Relaxed structures from a DFT study of H at the coincidence interface of Ru(0001) with Ti-terminated TiN(111)

They can include metastable forms and reference structures, such as a clean host or a free molecule. Learned potentials proposed many of the starting structures, and made any amorphous part.

A periodic cell (HN39Ru96Ti52), relaxed in r2SCAN with the first 42 atoms held:
188
Lattice="10.8172 0 0 -5.4086 9.368 0 5.4086 -3.1227 22.3658" pbc="T T T"
N 11.245 -1.65 18.346
N 12.058 1.209 18.323
N 4.123 1.935 18.346
N 9.988 3.342 18.346
N 8.332 -2.351 18.398
N 14.12 -0.964 18.357
N 6.186 -0.238 18.398
N 9.146 0.509 18.357
N 7.038 2.648 18.37
N 2.091 4.081 18.357
N 4.997 4.837 18.37
N 7.913 5.509 18.37
N 0.021 6.216 18.398
Ti 4.906 -1.505 19.528
Ti 7.875 -0.608 19.528
Ti 10.822 0.037 19.503
Ti 2.873 0.724 19.503
Ti 5.772 1.468 19.542
Ti 11.661 2.865 19.503
Ti 6.649 4.332 19.535
Ti 9.567 5.004 19.542
Ti 1.758 5.74 19.528
Ti 4.608 6.523 19.542
Ti 12.869 -2.195 19.551
Ti 8.705 2.208 19.551
Ti 3.782 3.613 19.551
Ru 5.323 3.512 21.736
Ru 8.022 3.593 21.736
Ru 6.603 5.89 21.736
Ru 10.685 -1.152 21.754
Ru 13.416 -1.059 21.762
Ru 3.972 1.2 21.754
Ru 6.758 1.179 21.762
Ru 9.415 1.167 21.762
Ru 12.058 1.209 21.77
Ru 2.526 3.518 21.762
Ru 10.7 3.578 21.754
Ru 3.865 5.813 21.762
Ru 9.325 6.002 21.762
Ru 8.022 -1.197 21.864
Ru 5.342 -1.083 21.864
Ru 1.175 5.907 21.864
Ru 5.278 0.407 1.531
Ru 7.975 0.436 1.53
Ru 3.951 2.762 1.548
Ru 6.638 2.766 1.52
Ru 9.357 2.782 1.55
Ru -0.083 5.107 1.531
Ru 2.612 5.132 1.53
Ru 5.298 5.125 1.521
Ru 8.01 5.106 1.521
Ru -1.458 7.428 1.53
Ru 1.24 7.455 1.503
Ru 3.935 7.483 1.531
Ru 6.637 7.453 1.549
Ru 2.589 0.4 1.583
Ru 10.683 0.446 1.584
Ru 1.266 2.782 1.583
Ru 6.643 -0.36 3.642
Ru 5.302 1.979 3.643
Ru 7.994 1.993 3.641
Ru -1.458 4.343 3.643
Ru 3.95 4.336 3.64
Ru 6.647 4.332 3.639
Ru -2.816 6.667 3.643
Ru -0.104 6.672 3.645
Ru 2.589 6.681 3.643
Ru 5.284 6.675 3.644
Ru 1.23 -0.361 3.671
Ru 3.952 -0.374 3.651
Ru 9.331 -0.35 3.651
Ru -0.115 2.002 3.669
Ru 2.604 1.986 3.669
Ru 1.253 4.349 3.652
Ru 2.594 0.417 5.79
Ru 5.302 0.423 5.815
Ru 7.993 0.437 5.814
Ru 10.692 0.433 5.79
Ru 1.249 2.78 5.79
Ru 3.962 2.77 5.804
Ru 6.653 2.778 5.81
Ru 9.346 2.794 5.804
Ru -0.114 5.121 5.819
Ru 2.603 5.114 5.815
Ru 5.295 5.107 5.812
Ru 7.994 5.116 5.811
Ru -1.471 7.445 5.817
Ru 6.634 7.438 5.807
Ru 1.24 7.456 5.82
Ru 3.937 7.452 5.819
Ru 3.94 -0.362 7.911
Ru 12.031 -0.364 7.878
Ru 6.656 -0.347 7.942
Ru 9.345 -0.342 7.912
Ru 2.616 1.973 7.875
Ru 5.307 1.973 7.918
Ru 8.032 2.005 7.92
Ru 10.707 2.019 7.874
Ru 1.251 4.334 7.912
Ru 3.953 4.306 7.929
Ru 6.647 4.349 7.942
Ru 9.345 4.359 7.933
Ru -0.122 6.681 7.941
Ru 2.59 6.662 7.941
Ru 5.275 6.654 7.929
Ru 7.969 6.678 7.93
Ru 2.547 0.38 9.965
Ru 10.685 0.496 9.964
Ru 1.3 2.757 9.96
Ru 6.675 2.774 9.985
Ru 5.286 0.357 10.079
Ru 8.032 0.438 10.066
Ru 3.973 2.661 10.068
Ru 9.452 2.848 10.068
Ru -0.044 5.145 10.068
Ru 2.595 5.088 10.076
Ru 5.277 5.069 10.098
Ru 7.968 5.155 10.092
Ru -1.494 7.462 10.074
Ru 1.239 7.455 10.06
Ru 3.881 7.497 10.066
Ru 6.538 7.485 10.069
H 7.037 2.677 11.641
Ti 5.018 -1.433 12.328
Ti 7.884 -0.742 12.328
Ti 10.833 -0.098 12.303
Ti 2.984 0.799 12.304
Ti 5.809 1.454 12.319
Ti 8.72 2.129 12.313
Ti 0.732 2.927 12.304
Ti 3.734 3.66 12.293
Ti 6.64 4.369 12.33
Ti 9.517 5.048 12.283
Ti 1.638 5.798 12.331
Ti 4.59 6.459 12.282
Ti 7.529 7.199 12.292
N 12.52 -0.467 13.437
N 10.388 1.644 13.441
N 2.462 2.446 13.438
N 9.561 -1.214 13.477
N 4.578 0.247 13.491
N 7.464 0.942 13.498
N 5.384 3.154 13.472
N 8.306 3.828 13.475
N 0.391 4.583 13.478
N 3.31 5.322 13.489
N 6.258 6.03 13.473
N -1.641 6.728 13.49
N 1.242 7.453 13.512
Ti 12.058 1.208 14.635
Ti 11.237 -1.677 14.672
Ti 3.328 -0.951 14.666
Ti 6.226 -0.239 14.686
Ti 9.144 0.478 14.671
Ti 4.144 1.945 14.678
Ti 7.05 2.641 14.694
Ti 9.975 3.364 14.675
Ti 2.07 4.095 14.666
Ti 4.98 4.831 14.682
Ti 7.917 5.526 14.682
Ti 0.001 6.244 14.683
Ti 2.908 6.985 14.683
N 12.902 -2.158 15.914
N 4.986 -1.439 15.938
N 7.894 -0.712 15.938
N 10.815 0.006 15.9
N 2.904 0.732 15.9
N 5.805 1.452 15.925
N 8.722 2.162 15.913
N 11.64 2.888 15.899
N 3.734 3.623 15.913
N 6.649 4.333 15.919
N 9.565 5.041 15.925
N 1.66 5.775 15.937
N 4.578 6.502 15.925
Ti 6.65 -1.914 17.2
Ti 9.564 -1.188 17.169
Ti 12.484 -0.47 17.153
Ti 4.564 0.247 17.169
Ti 7.47 0.969 17.165
Ti 10.391 1.679 17.151
Ti 2.481 2.418 17.153
Ti 5.385 3.139 17.161
Ti 8.315 3.833 17.16
Ti 0.412 4.569 17.17
Ti 3.328 5.301 17.163
Ti 6.249 6.022 17.157
Ti 9.151 6.722 17.164

A periodic cell (HN39Ru96Ti52), relaxed in r2SCAN with the first 42 atoms held:
188
Lattice="10.8172 0 0 -5.4086 9.368 0 5.4086 -3.1227 22.3658" pbc="T T T"
N 11.245 -1.65 18.346
N 12.058 1.209 18.323
N 4.123 1.935 18.346
N 9.988 3.342 18.346
N 8.332 -2.351 18.398
N 14.12 -0.964 18.357
N 6.186 -0.238 18.398
N 9.146 0.509 18.357
N 7.038 2.648 18.37
N 2.091 4.081 18.357
N 4.997 4.837 18.37
N 7.913 5.509 18.37
N 0.021 6.216 18.398
Ti 4.906 -1.505 19.528
Ti 7.875 -0.608 19.528
Ti 10.822 0.037 19.503
Ti 2.873 0.724 19.503
Ti 5.772 1.468 19.542
Ti 11.661 2.865 19.503
Ti 6.649 4.332 19.535
Ti 9.567 5.004 19.542
Ti 1.758 5.74 19.528
Ti 4.608 6.523 19.542
Ti 12.869 -2.195 19.551
Ti 8.705 2.208 19.551
Ti 3.782 3.613 19.551
Ru 5.323 3.512 21.736
Ru 8.022 3.593 21.736
Ru 6.603 5.89 21.736
Ru 10.685 -1.152 21.754
Ru 13.416 -1.059 21.762
Ru 3.972 1.2 21.754
Ru 6.758 1.179 21.762
Ru 9.415 1.167 21.762
Ru 12.058 1.209 21.77
Ru 2.526 3.518 21.762
Ru 10.7 3.578 21.754
Ru 3.865 5.813 21.762
Ru 9.325 6.002 21.762
Ru 8.022 -1.197 21.864
Ru 5.342 -1.083 21.864
Ru 1.175 5.907 21.864
Ru 5.277 0.408 1.531
Ru 7.974 0.438 1.53
Ru 3.95 2.764 1.548
Ru 6.637 2.768 1.521
Ru 9.357 2.784 1.549
Ru -0.085 5.109 1.531
Ru 2.611 5.134 1.53
Ru 5.297 5.127 1.521
Ru 8.009 5.107 1.521
Ru -1.459 7.429 1.531
Ru 1.239 7.457 1.502
Ru 3.934 7.484 1.532
Ru 6.636 7.455 1.549
Ru 2.588 0.402 1.584
Ru 10.682 0.448 1.584
Ru 1.265 2.784 1.583
Ru 6.641 -0.356 3.645
Ru 5.301 1.982 3.642
Ru 7.993 1.996 3.641
Ru -1.461 4.345 3.644
Ru 3.948 4.339 3.642
Ru 6.646 4.335 3.638
Ru 1.251 4.353 3.649
Ru -2.818 6.67 3.643
Ru -0.107 6.676 3.644
Ru 2.587 6.685 3.644
Ru 5.282 6.678 3.645
Ru 1.227 -0.358 3.67
Ru 3.95 -0.371 3.651
Ru 9.328 -0.346 3.652
Ru -0.119 2.005 3.67
Ru 2.602 1.989 3.669
Ru 2.59 0.42 5.786
Ru 5.297 0.428 5.813
Ru 7.99 0.445 5.816
Ru 10.687 0.438 5.791
Ru 1.243 2.787 5.787
Ru 3.961 2.774 5.804
Ru 6.652 2.785 5.814
Ru 9.34 2.797 5.809
Ru -0.117 5.126 5.816
Ru 2.597 5.12 5.811
Ru 5.297 5.112 5.813
Ru 7.988 5.12 5.815
Ru 6.63 7.443 5.809
Ru -1.475 7.452 5.817
Ru 1.236 7.461 5.821
Ru 3.934 7.457 5.818
Ru 3.931 -0.355 7.913
Ru 12.024 -0.356 7.875
Ru 6.652 -0.339 7.943
Ru 9.339 -0.338 7.916
Ru 2.596 1.972 7.867
Ru 5.33 1.981 7.918
Ru 8.015 2.018 7.93
Ru 10.703 2.027 7.875
Ru 1.245 4.342 7.907
Ru 3.949 4.326 7.919
Ru 9.342 4.366 7.931
Ru -0.128 6.688 7.941
Ru 2.586 6.668 7.94
Ru 5.271 6.66 7.933
Ru 7.967 6.687 7.933
Ru 6.645 4.339 7.958
Ru 2.523 0.385 9.963
Ru 10.677 0.504 9.966
Ru 3.955 2.715 9.967
Ru 1.29 2.765 9.957
Ru 5.299 0.351 10.054
Ru 8.011 0.451 10.078
Ru 6.701 2.782 10.093
Ru 9.425 2.861 10.069
Ru 2.594 5.088 10.075
Ru 5.269 5.074 10.095
Ru -0.049 5.153 10.068
Ru 7.969 5.16 10.094
Ru -1.5 7.478 10.078
Ru 1.231 7.468 10.058
Ru 3.875 7.501 10.071
Ru 6.534 7.497 10.067
H 4.182 2.008 11.54
Ti 5.02 -1.434 12.329
Ti 7.891 -0.747 12.331
Ti 10.836 -0.102 12.302
Ti 2.97 0.771 12.327
Ti 5.862 1.479 12.302
Ti 8.698 2.138 12.292
Ti 0.727 2.918 12.304
Ti 3.728 3.675 12.329
Ti 6.655 4.327 12.301
Ti 9.521 5.046 12.282
Ti 1.64 5.796 12.328
Ti 4.599 6.455 12.283
Ti 7.527 7.187 12.291
N 12.516 -0.481 13.445
N 10.379 1.642 13.437
N 2.461 2.44 13.441
N 9.565 -1.217 13.479
N 4.592 0.251 13.487
N 7.473 0.939 13.496
N 5.392 3.151 13.475
N 8.305 3.823 13.465
N 0.392 4.578 13.477
N 3.311 5.327 13.494
N 6.263 6.011 13.466
N -1.64 6.723 13.488
N 1.245 7.451 13.512
Ti 12.058 1.208 14.638
Ti 11.24 -1.677 14.673
Ti 3.329 -0.96 14.67
Ti 6.227 -0.243 14.686
Ti 9.147 0.48 14.667
Ti 4.152 1.936 14.69
Ti 7.054 2.639 14.681
Ti 9.971 3.359 14.672
Ti 2.069 4.092 14.668
Ti 4.989 4.829 14.682
Ti 7.916 5.521 14.677
Ti 0.002 6.242 14.682
Ti 2.911 6.978 14.683
N 12.903 -2.161 15.913
N 4.988 -1.44 15.937
N 7.896 -0.714 15.937
N 10.815 0.004 15.9
N 2.905 0.729 15.9
N 5.809 1.45 15.926
N 8.723 2.16 15.912
N 11.639 2.886 15.899
N 3.736 3.621 15.913
N 6.652 4.33 15.919
N 9.566 5.039 15.923
N 1.661 5.773 15.937
N 4.58 6.499 15.925
Ti 6.65 -1.915 17.2
Ti 9.564 -1.189 17.169
Ti 12.485 -0.471 17.152
Ti 4.564 0.246 17.17
Ti 7.47 0.97 17.162
Ti 10.391 1.677 17.152
Ti 2.481 2.417 17.155
Ti 5.386 3.139 17.162
Ti 8.316 3.832 17.158
Ti 0.413 4.566 17.169
Ti 3.33 5.3 17.163
Ti 6.251 6.022 17.158
Ti 9.152 6.721 17.163

A periodic cell (HN39Ru96Ti52), relaxed in r2SCAN with the first 42 atoms held:
188
Lattice="10.8172 0 0 -5.4086 9.368 0 5.4086 -3.1227 22.3658" pbc="T T T"
N 11.245 -1.65 18.346
N 12.058 1.209 18.323
N 4.123 1.935 18.346
N 9.988 3.342 18.346
N 8.332 -2.351 18.398
N 14.12 -0.964 18.357
N 6.186 -0.238 18.398
N 9.146 0.509 18.357
N 7.038 2.648 18.37
N 2.091 4.081 18.357
N 4.997 4.837 18.37
N 7.913 5.509 18.37
N 0.021 6.216 18.398
Ti 4.906 -1.505 19.528
Ti 7.875 -0.608 19.528
Ti 10.822 0.037 19.503
Ti 2.873 0.724 19.503
Ti 5.772 1.468 19.542
Ti 11.661 2.865 19.503
Ti 6.649 4.332 19.535
Ti 9.567 5.004 19.542
Ti 1.758 5.74 19.528
Ti 4.608 6.523 19.542
Ti 12.869 -2.195 19.551
Ti 8.705 2.208 19.551
Ti 3.782 3.613 19.551
Ru 5.323 3.512 21.736
Ru 8.022 3.593 21.736
Ru 6.603 5.89 21.736
Ru 10.685 -1.152 21.754
Ru 13.416 -1.059 21.762
Ru 3.972 1.2 21.754
Ru 6.758 1.179 21.762
Ru 9.415 1.167 21.762
Ru 12.058 1.209 21.77
Ru 2.526 3.518 21.762
Ru 10.7 3.578 21.754
Ru 3.865 5.813 21.762
Ru 9.325 6.002 21.762
Ru 8.022 -1.197 21.864
Ru 5.342 -1.083 21.864
Ru 1.175 5.907 21.864
Ru 5.28 0.404 1.533
Ru 7.978 0.434 1.531
Ru 3.954 2.759 1.549
Ru 6.64 2.763 1.52
Ru 9.36 2.779 1.55
Ru -0.08 5.105 1.531
Ru 2.615 5.128 1.531
Ru 5.3 5.122 1.521
Ru 8.012 5.103 1.522
Ru -1.456 7.425 1.53
Ru 1.242 7.452 1.504
Ru 3.937 7.48 1.532
Ru 6.639 7.451 1.55
Ru 2.591 0.398 1.584
Ru 10.685 0.443 1.585
Ru 1.269 2.779 1.584
Ru 6.648 -0.364 3.643
Ru 5.307 1.974 3.644
Ru 7.998 1.989 3.642
Ru -1.454 4.336 3.643
Ru 3.955 4.329 3.643
Ru 6.652 4.326 3.642
Ru -2.812 6.66 3.642
Ru -0.099 6.667 3.646
Ru 2.594 6.676 3.644
Ru 5.288 6.668 3.644
Ru 1.235 -0.365 3.67
Ru 3.957 -0.378 3.651
Ru 9.335 -0.354 3.652
Ru -0.111 1.997 3.67
Ru 2.61 1.981 3.67
Ru 1.258 4.343 3.653
Ru 2.601 0.408 5.789
Ru 5.31 0.419 5.819
Ru 8 0.433 5.816
Ru 10.7 0.425 5.791
Ru 1.257 2.771 5.791
Ru 3.971 2.758 5.811
Ru 6.659 2.77 5.817
Ru 9.35 2.784 5.809
Ru -0.106 5.109 5.816
Ru 2.61 5.105 5.816
Ru 5.303 5.097 5.817
Ru 7.998 5.106 5.814
Ru -1.463 7.437 5.813
Ru 1.248 7.449 5.816
Ru 3.943 7.444 5.818
Ru 6.639 7.431 5.802
Ru 3.955 -0.371 7.904
Ru 6.67 -0.358 7.94
Ru 9.354 -0.351 7.913
Ru 12.036 -0.379 7.878
Ru 2.623 1.958 7.883
Ru 5.327 1.973 7.934
Ru 8.026 2.003 7.932
Ru 10.715 2.009 7.878
Ru 1.26 4.321 7.911
Ru 3.96 4.294 7.932
Ru 9.352 4.348 7.929
Ru 5.282 6.645 7.929
Ru -0.104 6.663 7.934
Ru 2.598 6.653 7.941
Ru 7.969 6.665 7.921
Ru 6.656 4.323 7.958
Ru 2.563 0.378 9.957
Ru 10.693 0.484 9.965
Ru 1.312 2.744 9.966
Ru -1.453 7.415 10.02
Ru 5.314 0.353 10.068
Ru 8.034 0.439 10.075
Ru 3.978 2.652 10.074
Ru 6.699 2.766 10.094
Ru 9.442 2.841 10.069
Ru -0.033 5.125 10.065
Ru 2.602 5.074 10.076
Ru 5.282 5.063 10.093
Ru 7.977 5.141 10.097
Ru 1.243 7.44 10.058
Ru 3.892 7.49 10.068
Ru 6.53 7.467 10.061
H 3.32 -0.888 11.325
Ti 5.014 -1.411 12.344
Ti 7.878 -0.737 12.327
Ti 10.822 -0.09 12.307
Ti 2.976 0.822 12.335
Ti 5.839 1.497 12.284
Ti 8.688 2.146 12.291
Ti 0.721 2.932 12.304
Ti 3.732 3.667 12.292
Ti 6.648 4.339 12.299
Ti 9.516 5.054 12.284
Ti 1.635 5.803 12.328
Ti 4.593 6.459 12.284
Ti 7.519 7.205 12.306
N 12.509 -0.457 13.447
N 10.371 1.652 13.435
N 2.455 2.463 13.446
N 9.556 -1.211 13.477
N 4.585 0.273 13.49
N 7.46 0.951 13.488
N 5.385 3.16 13.466
N 8.3 3.831 13.464
N 0.388 4.589 13.479
N 3.308 5.326 13.489
N 6.256 6.017 13.468
N -1.645 6.734 13.488
N 1.24 7.459 13.513
Ti 12.05 1.217 14.64
Ti 11.233 -1.671 14.673
Ti 3.322 -0.947 14.679
Ti 6.219 -0.23 14.682
Ti 9.139 0.488 14.667
Ti 4.147 1.948 14.676
Ti 7.048 2.646 14.678
Ti 9.967 3.366 14.671
Ti 2.066 4.103 14.668
Ti 4.983 4.835 14.679
Ti 7.912 5.527 14.678
Ti -0.001 6.249 14.681
Ti 2.906 6.989 14.682
N 12.899 -2.155 15.913
N 4.984 -1.434 15.937
N 7.891 -0.708 15.936
N 10.811 0.009 15.899
N 2.902 0.736 15.901
N 5.806 1.456 15.924
N 8.719 2.165 15.911
N 11.636 2.892 15.899
N 3.733 3.626 15.913
N 6.649 4.335 15.918
N 9.563 5.044 15.923
N 1.657 5.78 15.937
N 4.576 6.505 15.924
Ti 6.648 -1.912 17.198
Ti 9.562 -1.187 17.169
Ti 12.483 -0.468 17.154
Ti 4.564 0.249 17.171
Ti 7.47 0.972 17.164
Ti 10.389 1.68 17.152
Ti 2.481 2.419 17.154
Ti 5.385 3.142 17.16
Ti 8.314 3.833 17.157
Ti 0.411 4.569 17.169
Ti 3.328 5.303 17.163
Ti 6.25 6.024 17.156
Ti 9.15 6.723 17.164

A periodic cell (HN39Ru96Ti52), relaxed in r2SCAN with the first 42 atoms held:
188
Lattice="10.8172 0 0 -5.4086 9.368 0 5.4086 -3.1227 22.3658" pbc="T T T"
N 11.245 -1.65 18.346
N 12.058 1.209 18.323
N 4.123 1.935 18.346
N 9.988 3.342 18.346
N 8.332 -2.351 18.398
N 14.12 -0.964 18.357
N 6.186 -0.238 18.398
N 9.146 0.509 18.357
N 7.038 2.648 18.37
N 2.091 4.081 18.357
N 4.997 4.837 18.37
N 7.913 5.509 18.37
N 0.021 6.216 18.398
Ti 4.906 -1.505 19.528
Ti 7.875 -0.608 19.528
Ti 10.822 0.037 19.503
Ti 2.873 0.724 19.503
Ti 5.772 1.468 19.542
Ti 11.661 2.865 19.503
Ti 6.649 4.332 19.535
Ti 9.567 5.004 19.542
Ti 1.758 5.74 19.528
Ti 4.608 6.523 19.542
Ti 12.869 -2.195 19.551
Ti 8.705 2.208 19.551
Ti 3.782 3.613 19.551
Ru 5.323 3.512 21.736
Ru 8.022 3.593 21.736
Ru 6.603 5.89 21.736
Ru 10.685 -1.152 21.754
Ru 13.416 -1.059 21.762
Ru 3.972 1.2 21.754
Ru 6.758 1.179 21.762
Ru 9.415 1.167 21.762
Ru 12.058 1.209 21.77
Ru 2.526 3.518 21.762
Ru 10.7 3.578 21.754
Ru 3.865 5.813 21.762
Ru 9.325 6.002 21.762
Ru 8.022 -1.197 21.864
Ru 5.342 -1.083 21.864
Ru 1.175 5.907 21.864
Ru 5.272 0.41 1.532
Ru 7.969 0.44 1.531
Ru 3.946 2.766 1.549
Ru 6.633 2.769 1.521
Ru 9.352 2.785 1.55
Ru -0.089 5.111 1.532
Ru 2.606 5.136 1.53
Ru 5.291 5.128 1.521
Ru 8.004 5.108 1.522
Ru -1.465 7.43 1.531
Ru 1.234 7.458 1.504
Ru 3.928 7.486 1.532
Ru 2.582 0.403 1.584
Ru 10.676 0.449 1.584
Ru 1.26 2.786 1.584
Ru 6.63 7.456 1.55
Ru 6.631 -0.352 3.645
Ru 5.291 1.986 3.645
Ru 7.983 1.999 3.642
Ru -1.47 4.348 3.645
Ru 3.939 4.342 3.644
Ru 6.636 4.338 3.641
Ru -2.829 6.672 3.644
Ru -0.115 6.678 3.645
Ru 2.578 6.687 3.645
Ru 5.272 6.68 3.646
Ru 1.217 -0.355 3.671
Ru 3.94 -0.367 3.652
Ru 9.319 -0.343 3.652
Ru -0.128 2.008 3.67
Ru 2.593 1.992 3.668
Ru 1.242 4.355 3.652
Ru 2.572 0.426 5.788
Ru 5.282 0.434 5.817
Ru 7.976 0.45 5.818
Ru 10.672 0.441 5.793
Ru 1.229 2.79 5.789
Ru 3.946 2.779 5.806
Ru 6.637 2.787 5.812
Ru 9.325 2.801 5.809
Ru -0.132 5.132 5.817
Ru 2.586 5.124 5.816
Ru 5.281 5.116 5.817
Ru 7.974 5.124 5.816
Ru 6.616 7.447 5.81
Ru -1.49 7.452 5.812
Ru 1.222 7.464 5.82
Ru 3.919 7.462 5.819
Ru 3.899 -0.357 7.901
Ru 12.005 -0.352 7.879
Ru 6.637 -0.338 7.933
Ru 9.319 -0.333 7.92
Ru 2.589 1.986 7.872
Ru 5.298 2.003 7.922
Ru 7.995 2.027 7.932
Ru 10.684 2.029 7.878
Ru 1.228 4.349 7.908
Ru 3.932 4.317 7.927
Ru 9.326 4.371 7.933
Ru -0.148 6.694 7.941
Ru 2.568 6.675 7.944
Ru 5.253 6.667 7.936
Ru 7.948 6.69 7.932
Ru 6.627 4.343 7.958
Ru 2.508 0.402 9.966
Ru 5.222 0.4 10.011
Ru 10.649 0.51 9.97
Ru 1.275 2.776 9.955
Ru 8 0.462 10.08
Ru 3.941 2.68 10.06
Ru 6.662 2.789 10.094
Ru 9.41 2.866 10.07
Ru 2.573 5.1 10.072
Ru 5.254 5.079 10.094
Ru -0.068 5.161 10.07
Ru 7.951 5.165 10.094
Ru -1.527 7.481 10.071
Ru 1.225 7.461 10.066
Ru 3.861 7.509 10.074
Ru 6.518 7.496 10.072
H 6.329 -0.304 11.249
Ti 5.025 -1.437 12.34
Ti 10.85 -0.103 12.304
Ti 2.997 0.788 12.304
Ti 5.862 1.477 12.3
Ti 8.707 2.131 12.293
Ti 0.736 2.916 12.303
Ti 3.747 3.658 12.292
Ti 6.661 4.325 12.298
Ti 9.524 5.045 12.284
Ti 1.647 5.791 12.332
Ti 4.607 6.45 12.283
Ti 7.533 7.191 12.29
Ti 7.921 -0.761 12.367
N 12.532 -0.473 13.437
N 10.389 1.64 13.437
N 2.473 2.439 13.431
N 9.584 -1.221 13.49
N 4.598 0.253 13.481
N 7.481 0.941 13.502
N 5.396 3.146 13.464
N 8.31 3.82 13.465
N 0.397 4.575 13.476
N 3.32 5.314 13.489
N 6.269 6.009 13.464
N -1.636 6.719 13.49
N 1.254 7.444 13.522
Ti 12.068 1.204 14.635
Ti 11.247 -1.68 14.675
Ti 3.334 -0.958 14.666
Ti 6.233 -0.241 14.69
Ti 9.157 0.482 14.671
Ti 4.155 1.936 14.672
Ti 7.058 2.635 14.679
Ti 9.978 3.357 14.672
Ti 2.077 4.089 14.665
Ti 4.992 4.825 14.677
Ti 7.919 5.519 14.677
Ti 0.008 6.239 14.683
Ti 2.92 6.974 14.691
N 12.908 -2.161 15.913
N 4.991 -1.441 15.937
N 7.9 -0.715 15.939
N 10.822 0.003 15.901
N 2.91 0.729 15.898
N 5.811 1.45 15.924
N 8.726 2.16 15.912
N 11.644 2.885 15.898
N 3.74 3.618 15.91
N 6.655 4.327 15.917
N 9.569 5.038 15.923
N 1.664 5.771 15.936
N 4.585 6.497 15.925
Ti 6.652 -1.916 17.201
Ti 9.566 -1.19 17.17
Ti 12.487 -0.471 17.152
Ti 4.565 0.246 17.169
Ti 7.473 0.969 17.165
Ti 10.394 1.678 17.153
Ti 2.483 2.417 17.152
Ti 5.388 3.137 17.158
Ti 8.318 3.831 17.158
Ti 0.415 4.566 17.17
Ti 3.331 5.298 17.163
Ti 6.251 6.021 17.157
Ti 9.153 6.721 17.163
